Relaxed surfaces of HgAl4 (R-3m)

Miller indices refer to the conventional cell with roughly a = 2.9 Å, c = 71.0 Å. A slab's termination, or an adsorbate's site, needn't be the most stable one. Unless it was free, the lattice is the bulk crystal's, which may come from another functional.

A (0001) slab (8 Al and 2 Hg atoms), relaxed in r2SCAN with the first 6 atoms held:
10
Lattice="2.8813 0 0 -1.4406 2.4953 0 0 0 35.7379" pbc="T T F"
Al 1.441 0.832 12.177
Al 0 0 14.453
Al 0 1.664 16.73
Al 1.441 0.832 19.008
Al 0 0 21.284
Al 0 1.664 23.561
Hg 0 0 7.063
Al 0 1.664 9.896
Al 1.441 0.832 25.842
Hg 0 0 28.675

A (0001) slab with O added as an adsorbate (24 Al, 6 Hg and 1 O atoms), relaxed in r2SCAN with the first 24 atoms held:
31
Lattice="0 4.9905 0 -4.3219 2.4953 0 0 0 35.7379" pbc="T T F"
Hg 0 0 5.813
Hg -1.441 2.495 5.813
Hg -2.881 4.991 5.813
Al -2.881 1.664 8.646
Al 0 1.664 8.646
Al -1.441 4.159 8.646
Al -1.441 0.832 10.927
Al -2.881 3.327 10.927
Al 0 3.327 10.927
Al 0 0 13.203
Al -1.441 2.495 13.203
Al -2.881 4.991 13.203
Al -2.881 1.664 15.48
Al 0 1.664 15.48
Al -1.441 4.159 15.48
Al -1.441 0.832 17.758
Al -2.881 3.327 17.758
Al 0 3.327 17.758
Al 0 0 20.034
Al -1.441 2.495 20.034
Al -2.881 4.991 20.034
Al -2.881 1.664 22.311
Al 0 1.664 22.311
Al -1.441 4.159 22.311
Al -1.44 0.831 24.587
Al -2.881 3.328 24.587
Al -0.001 3.327 24.587
Hg -0.123 0.071 27.298
Hg -1.317 2.566 27.298
Hg -2.881 4.848 27.298
O -2.881 1.664 28.545

A (0001) slab with O added as an adsorbate (24 Al, 6 Hg and 1 O atoms), relaxed in r2SCAN with the first 24 atoms held:
31
Lattice="0 4.9905 0 -4.3219 2.4953 0 0 0 35.7379" pbc="T T F"
Hg 0 0 5.813
Hg -1.441 2.495 5.813
Hg -2.881 4.991 5.813
Al -2.881 1.664 8.646
Al 0 1.664 8.646
Al -1.441 4.159 8.646
Al -1.441 0.832 10.927
Al -2.881 3.327 10.927
Al 0 3.327 10.927
Al 0 0 13.203
Al -1.441 2.495 13.203
Al -2.881 4.991 13.203
Al -2.881 1.664 15.48
Al 0 1.664 15.48
Al -1.441 4.159 15.48
Al -1.441 0.832 17.758
Al -2.881 3.327 17.758
Al 0 3.327 17.758
Al 0 0 20.034
Al -1.441 2.495 20.034
Al -2.881 4.991 20.034
Al -2.881 1.664 22.311
Al 0 1.664 22.311
Al -1.441 4.159 22.311
Al -1.441 0.832 24.598
Al -2.881 3.327 24.608
Al 0 3.327 24.608
Hg -4.199 2.424 27.477
Hg -1.441 2.637 27.477
Hg -3.004 4.92 27.477
O -1.441 0.832 28.722

A (0001) slab (24 Al and 6 Hg atoms), relaxed in r2SCAN with the first 24 atoms held:
30
Lattice="0 4.9905 0 -4.3219 2.4953 0 0 0 35.7379" pbc="T T F"
Hg 0 0 5.813
Hg -1.441 2.495 5.813
Hg -2.881 4.991 5.813
Al -2.881 1.664 8.646
Al 0 1.664 8.646
Al -1.441 4.159 8.646
Al -1.441 0.832 10.927
Al -2.881 3.327 10.927
Al 0 3.327 10.927
Al 0 0 13.203
Al -1.441 2.495 13.203
Al -2.881 4.991 13.203
Al -2.881 1.664 15.48
Al 0 1.664 15.48
Al -1.441 4.159 15.48
Al -1.441 0.832 17.758
Al -2.881 3.327 17.758
Al 0 3.327 17.758
Al 0 0 20.034
Al -1.441 2.495 20.034
Al -2.881 4.991 20.034
Al -2.881 1.664 22.311
Al 0 1.664 22.311
Al -1.441 4.159 22.311
Al -1.442 0.832 24.602
Al -2.881 3.326 24.602
Al -4.321 5.823 24.602
Hg -4.319 2.493 27.405
Hg -1.444 2.493 27.405
Hg -2.881 4.994 27.405
